Relaxed structures from a DFT study of a free-standing (100) film of 4 cation layers cut from body-centred tetragonal (P42/mnm) AlN; indexed on a 5.3 × 5.3 × 3.1 Å cell, bare

They can include metastable forms, forms that only their symmetry keeps from distorting, and reference structures, such as a clean host or a free molecule. Many lattices were held, and may come from another functional. Learned potentials proposed many of the starting structures, and made any amorphous part.

A film (8 Al and 8 N atoms), relaxed in r2SCAN+rVV10:
16
Lattice="3.0968 0 0 0 5.2741 0 0 0 22.3" pbc="T T F"
N 1.552 4.321 7.007
Al 1.552 0.792 7.175
N 0.003 1.674 7.551
Al 0.003 3.579 7.573
Al 0.003 1.726 9.507
N 0.003 3.578 9.555
N 1.552 0.945 10.149
Al 1.552 4.326 10.217
Al 1.552 0.941 12.083
N 1.552 4.322 12.151
N 0.003 1.69 12.745
Al 0.003 3.542 12.794
Al 0.003 1.688 14.727
N 0.003 3.593 14.749
Al 1.552 4.475 15.125
N 1.552 0.946 15.293
